Relaxed crystal structures

SrAu5 (P6/mmm), relaxed in PBE:
{"group": "P6/mmm", "cell": {"a": 5.709, "c": 4.655}, "sites": [["Sr", "1a", 0, 0, 0], ["Au", "2c", "1/3", "2/3", 0], ["Au", "3g", 0.5, 0, 0.5]]}

YCo3B2 (P6/mmm), relaxed in PBE:
{"group": "P6/mmm", "cell": {"a": 5.01, "c": 3.004}, "sites": [["Y", "1a", 0, 0, 0], ["B", "2c", "1/3", "2/3", 0], ["Co", "3g", 0.5, 0, 0.5]]}

CeNi2Al3 (P6/mmm), relaxed in PBE:
{"group": "P6/mmm", "cell": {"a": 5.291, "c": 4.043}, "sites": [["Ce", "1a", 0, 0, 0], ["Ni", "2c", "1/3", "2/3", 0], ["Al", "3g", 0.5, 0, 0.5]]}

LaAu2Al3 (P6/mmm), relaxed in PBE:
{"group": "P6/mmm", "cell": {"a": 5.664, "c": 4.319}, "sites": [["La", "1a", 0, 0, 0], ["Au", "2c", "1/3", "2/3", 0], ["Al", "3g", 0.5, 0, 0.5]]}

SrAu2Al3 (P6/mmm), relaxed in PBE:
{"group": "P6/mmm", "cell": {"a": 5.73, "c": 4.302}, "sites": [["Sr", "1a", 0, 0, 0], ["Au", "2c", "1/3", "2/3", 0], ["Al", "3g", 0.5, 0, 0.5]]}

YNi3Si2 (P6/mmm), relaxed in PBE:
{"group": "P6/mmm", "cell": {"a": 5.196, "c": 3.613}, "sites": [["Y", "1a", 0, 0, 0], ["Si", "2c", "1/3", "2/3", 0], ["Ni", "3g", 0.5, 0, 0.5]]}

LuNi3Si2 (P6/mmm), relaxed in PBE:
{"group": "P6/mmm", "cell": {"a": 5.117, "c": 3.627}, "sites": [["Lu", "1a", 0, 0, 0], ["Si", "2c", "1/3", "2/3", 0], ["Ni", "3g", 0.5, 0, 0.5]]}

ScNi3Si2 (P6/mmm), relaxed in PBE:
{"group": "P6/mmm", "cell": {"a": 5.018, "c": 3.637}, "sites": [["Sc", "1a", 0, 0, 0], ["Si", "2c", "1/3", "2/3", 0], ["Ni", "3g", 0.5, 0, 0.5]]}
